Relaxed structures: Fd-3m MgCu2(100) on Fm-3m MgO(100)

2 cells of MgCu2(100) on 5 of MgO(100), with [010] along [01-3]; the film is strained by −4.7% and −4.7% in the plane and +4.6% along its normal. The learned potential PET-MAD placed the film on the substrate, for up to three pairs of terminations. DFT then relaxed up to 6 Å on each side of the interface, with the rest of the substrate held and the rest of the film rigid, and the same atoms of each slab alone.

The interface (28 Cu, 59 Mg and 45 O atoms), relaxed in r2SCAN+rVV10:
132
Lattice="2.9591 5.9181 0 -5.9181 2.9591 0 0 0 44.8" pbc="T T F"
O -1.482 1.479 7.055
Mg -2.962 2.959 7.071
Mg -0.003 2.959 7.071
O -4.441 4.438 7.055
O -1.482 4.438 7.055
O 1.477 4.438 7.055
Mg -2.962 5.918 7.071
Mg -0.003 5.918 7.071
Mg 2.956 5.918 7.071
O -1.482 7.397 7.055
Mg -1.482 1.479 9.159
O -2.962 2.958 9.178
O -0.003 2.959 9.178
Mg -4.441 4.439 9.159
Mg -1.482 4.439 9.159
Mg 1.477 4.439 9.159
O -2.962 5.918 9.178
O -0.003 5.918 9.178
O 2.956 5.918 9.178
Mg -1.482 7.397 9.159
O -1.481 1.479 11.271
Mg -2.961 2.959 11.254
Mg -0.002 2.959 11.254
O -4.44 4.438 11.271
O -1.481 4.438 11.271
O 1.478 4.438 11.271
Mg -2.961 5.918 11.254
Mg -0.002 5.918 11.254
Mg 2.957 5.918 11.254
O -1.481 7.397 11.271
O 0 0 13.354
Mg -1.48 1.48 13.354
O -2.959 2.959 13.354
O 0 2.959 13.354
Mg -4.439 4.439 13.354
Mg -1.48 4.439 13.354
Mg 1.48 4.439 13.354
O -2.959 5.918 13.354
O 0 5.918 13.354
Mg -1.48 7.398 13.354
Mg 0 0 15.446
O -1.48 1.48 15.446
Mg -2.959 2.959 15.446
Mg 0 2.959 15.446
O -4.439 4.439 15.446
O -1.48 4.439 15.446
O 1.48 4.439 15.446
Mg -2.959 5.918 15.446
Mg 0 5.918 15.446
O -1.48 7.398 15.446
O 0 0 17.538
Mg -1.48 1.48 17.538
O -2.959 2.959 17.538
O 0 2.959 17.538
Mg -4.439 4.439 17.538
Mg -1.48 4.439 17.538
Mg 1.48 4.439 17.538
O -2.959 5.918 17.538
O 0 5.918 17.538
Mg -1.48 7.398 17.538
O -1.477 1.481 19.638
Mg -2.958 2.959 19.638
Mg 0.001 2.959 19.637
O -4.441 4.437 19.638
O -1.478 4.441 19.638
O 1.48 4.438 19.634
Mg -2.961 5.918 19.637
Mg 0.003 5.918 19.638
Mg 2.959 5.918 19.637
O -1.479 7.396 19.638
Mg -1.478 1.481 21.739
O -2.957 2.959 21.731
O 0.012 2.961 21.747
Mg -4.439 4.436 21.738
Mg -1.484 4.436 21.734
Mg 1.48 4.438 21.731
O -2.976 5.926 21.738
O 0.019 5.908 21.74
O 2.947 5.915 21.745
Mg -1.471 7.399 21.733
O -4.455 4.443 23.848
O -1.484 4.429 23.78
Mg -2.926 5.913 23.84
O -1.473 7.408 23.776
Mg -2.922 8.851 23.849
O -1.461 1.474 23.852
Mg -2.959 2.959 23.883
Mg -0.033 2.982 23.855
Mg -0.033 5.924 23.852
O 1.483 4.435 24.014
Cu -1.193 1.282 25.993
Cu -4.692 4.613 26.001
Mg 1.508 4.415 26.347
Cu -2.523 5.373 26.42
Cu -0.362 6.378 26.465
Mg -2.956 2.927 27.215
Cu -0.267 2.6 27.796
Cu -5.637 3.275 27.792
Cu -1.018 4.784 28.091
Cu -1.935 6.999 28.059
Mg -3.75 5.207 28.82
Mg 0.812 6.573 28.848
Cu -4.082 2.613 29.736
Cu -1.819 3.238 29.744
Cu 0.398 3.978 29.804
Cu -3.338 7.791 29.795
Mg -1.472 5.886 30.642
Mg 0.015 1.447 30.661
Cu -2.578 1.816 31.587
Cu -3.317 4.035 31.587
Cu 1.121 5.514 31.587
Cu -4.057 6.254 31.587
Mg -0.728 3.665 32.463
Mg -2.208 8.104 32.463
Cu -1.096 1.078 33.373
Cu -4.799 4.774 33.374
Cu -2.575 5.516 33.373
Cu -0.36 6.254 33.374
Mg -2.948 2.925 34.252
Mg 1.491 4.404 34.252
Cu -0.36 2.561 35.168
Cu -5.539 3.295 35.171
Cu -1.101 4.774 35.171
Cu -1.84 7 35.168
Mg -3.691 5.146 36.034
Mg 0.748 6.626 36.034
Cu -4.048 2.563 36.973
Cu -1.851 3.294 36.972
Cu 0.391 4.042 36.973
Cu -3.33 7.732 36.972
Mg 0.005 1.447 37.816
Mg -1.475 5.885 37.816

The strained slab of Fd-3m MgCu2(100) alone (28 Cu and 14 Mg atoms), relaxed in r2SCAN+rVV10:
42
Lattice="2.9591 5.9181 0 -5.9181 2.9591 0 0 0 25.6" pbc="T T F"
Cu -1.108 1.066 7.008
Cu -4.772 4.776 7.009
Cu -2.587 5.505 7.008
Cu -0.333 6.256 7.009
Mg -2.94 2.921 7.639
Mg 1.498 4.4 7.639
Cu -0.353 2.556 8.725
Cu -5.528 3.285 8.725
Cu -1.089 4.765 8.725
Cu -1.833 6.995 8.725
Mg -3.68 5.139 9.601
Mg 0.758 6.619 9.601
Cu -4.046 2.551 10.511
Cu -1.835 3.288 10.511
Cu 0.393 4.031 10.511
Cu -3.315 7.727 10.511
Mg 0.019 1.44 11.401
Mg -1.461 5.879 11.401
Cu -2.57 1.81 12.334
Cu -3.31 4.029 12.334
Cu 1.129 5.509 12.334
Cu -4.05 6.249 12.334
Mg -0.721 3.659 13.21
Mg -2.201 8.098 13.21
Cu -1.089 1.072 14.119
Cu -4.791 4.769 14.12
Cu -2.568 5.511 14.119
Cu -0.353 6.248 14.12
Mg -2.941 2.919 14.999
Mg 1.498 4.399 14.999
Cu -0.353 2.556 15.915
Cu -5.532 3.289 15.918
Cu -1.093 4.769 15.918
Cu -1.833 6.994 15.915
Mg -3.683 5.14 16.781
Mg 0.755 6.62 16.781
Cu -4.04 2.557 17.719
Cu -1.843 3.288 17.719
Cu 0.398 4.037 17.719
Cu -3.323 7.727 17.719
Mg 0.012 1.441 18.562
Mg -1.468 5.88 18.562

The interface (28 Cu, 59 Mg and 45 O atoms), relaxed in r2SCAN+rVV10:
132
Lattice="2.9591 5.9181 0 -5.9181 2.9591 0 0 0 44.8" pbc="T T F"
O -1.482 1.479 7.212
Mg -2.962 2.959 7.228
Mg -0.003 2.959 7.228
O -4.441 4.438 7.212
O -1.482 4.438 7.212
O 1.477 4.438 7.212
Mg -2.962 5.918 7.228
Mg -0.003 5.918 7.228
Mg 2.956 5.918 7.228
O -1.482 7.397 7.212
Mg -1.482 1.479 9.316
O -2.962 2.958 9.335
O -0.003 2.959 9.335
Mg -4.441 4.439 9.316
Mg -1.482 4.439 9.316
Mg 1.477 4.439 9.316
O -2.962 5.918 9.335
O -0.003 5.918 9.335
O 2.956 5.918 9.335
Mg -1.482 7.397 9.316
O -1.481 1.479 11.428
Mg -2.961 2.959 11.411
Mg -0.002 2.959 11.411
O -4.44 4.438 11.428
O -1.481 4.438 11.428
O 1.478 4.438 11.428
Mg -2.961 5.918 11.411
Mg -0.002 5.918 11.411
Mg 2.957 5.918 11.411
O -1.481 7.397 11.428
O 0 0 13.511
Mg -1.48 1.48 13.511
O -2.959 2.959 13.511
O 0 2.959 13.511
Mg -4.439 4.439 13.511
Mg -1.48 4.439 13.511
Mg 1.48 4.439 13.511
O -2.959 5.918 13.511
O 0 5.918 13.511
Mg -1.48 7.398 13.511
Mg 0 0 15.603
O -1.48 1.48 15.603
Mg -2.959 2.959 15.603
Mg 0 2.959 15.603
O -4.439 4.439 15.603
O -1.48 4.439 15.603
O 1.48 4.439 15.603
Mg -2.959 5.918 15.603
Mg 0 5.918 15.603
O -1.48 7.398 15.603
O 0 0 17.696
Mg -1.48 1.48 17.696
O -2.959 2.959 17.696
O 0 2.959 17.696
Mg -4.439 4.439 17.696
Mg -1.48 4.439 17.696
Mg 1.48 4.439 17.696
O -2.959 5.918 17.696
O 0 5.918 17.696
Mg -1.48 7.398 17.696
Mg -0.001 0.003 19.789
O -1.481 1.48 19.797
Mg -2.953 2.961 19.797
Mg -0.006 2.957 19.797
O -4.438 4.439 19.799
O -1.477 4.438 19.797
O 1.474 4.435 19.791
Mg -2.958 5.915 19.789
Mg 0 5.918 19.79
O -1.474 7.401 19.791
O -0.004 0.007 21.863
Mg -1.468 1.492 21.909
O -2.929 2.952 21.931
O -0.029 2.966 21.931
Mg -4.438 4.438 21.901
Mg -1.49 4.426 21.909
Mg 1.458 4.437 21.868
O -2.954 5.91 21.863
O 0.001 5.918 21.9
Mg -1.457 7.398 21.867
O -4.438 4.438 23.949
O 1.474 4.466 23.91
Mg -3.028 5.98 23.902
O -1.472 7.369 23.911
Mg -2.888 8.814 23.901
Mg 0.001 5.918 23.988
O -1.416 1.414 24.201
Mg -3.026 2.939 24.16
Mg 0.069 2.978 24.159
O -1.541 4.503 24.202
Mg -1.071 1.005 26.229
Mg -1.883 4.911 26.229
Cu 1.828 4.102 26.917
Cu -1.82 7.729 26.915
Cu -2.666 2.628 27.285
Cu -0.286 3.286 27.285
Mg -4.435 4.436 27.871
Mg 0.004 5.916 28.141
Cu 2.612 5.555 28.77
Cu -2.603 6.277 28.771
Cu -1.119 1.835 28.997
Cu -1.831 4.078 28.997
Mg -3.725 2.242 29.836
Mg 0.776 3.672 29.836
Cu 0.387 1.075 30.715
Cu -3.336 4.839 30.715
Cu -1.119 5.59 30.723
Cu 1.129 6.242 30.723
Mg -1.474 2.957 31.626
Mg -2.954 7.395 31.626
Cu 1.115 2.587 32.546
Cu -4.064 3.326 32.546
Cu 0.375 4.806 32.546
Cu -0.365 7.025 32.546
Mg -0.735 0.737 33.425
Mg -2.215 5.176 33.425
Cu -2.585 2.587 34.334
Cu -0.364 3.327 34.334
Cu 1.853 4.067 34.334
Cu -1.844 7.766 34.334
Mg -4.434 4.435 35.232
Mg 0.005 5.915 35.232
Cu -1.107 1.851 36.114
Cu -1.845 4.065 36.114
Cu 2.594 5.545 36.114
Cu -2.586 6.29 36.114
Mg -3.696 2.22 37.159
Mg 0.743 3.7 37.159
Cu 0.396 1.117 37.833
Cu -3.341 4.804 37.837
Cu -1.084 5.555 37.833
Cu 1.098 6.284 37.837

The strained slab of Fd-3m MgCu2(100) alone (28 Cu and 14 Mg atoms), relaxed in r2SCAN+rVV10:
42
Lattice="2.9591 5.9181 0 -5.9181 2.9591 0 0 0 25.6" pbc="T T F"
Mg -0.73 0.732 6.986
Mg -2.208 5.171 6.986
Cu -2.594 2.576 7.841
Cu -0.342 3.327 7.841
Cu 1.844 4.056 7.84
Cu -1.822 7.766 7.841
Mg -4.428 4.431 8.774
Mg 0.011 5.91 8.775
Cu -1.098 1.842 9.644
Cu -1.839 4.061 9.644
Cu 2.6 5.541 9.644
Cu -2.578 6.28 9.644
Mg -3.688 2.211 10.561
Mg 0.751 3.691 10.561
Cu 0.382 1.102 11.456
Cu -3.319 4.8 11.456
Cu -1.098 5.54 11.456
Cu 1.12 6.28 11.456
Mg -1.468 2.951 12.355
Mg -2.948 7.389 12.356
Cu 1.121 2.581 13.273
Cu -4.057 3.321 13.273
Cu 0.381 4.8 13.273
Cu -0.359 7.019 13.273
Mg -0.729 0.731 14.152
Mg -2.208 5.17 14.152
Cu -2.579 2.581 15.061
Cu -0.358 3.322 15.06
Cu 1.86 4.061 15.061
Cu -1.837 7.76 15.06
Mg -4.427 4.429 15.958
Mg 0.011 5.909 15.958
Cu -1.1 1.845 16.84
Cu -1.838 4.059 16.841
Cu 2.6 5.539 16.841
Cu -2.58 6.284 16.84
Mg -3.689 2.214 17.885
Mg 0.75 3.694 17.885
Cu 0.402 1.111 18.56
Cu -3.334 4.799 18.563
Cu -1.077 5.549 18.56
Cu 1.104 6.278 18.563
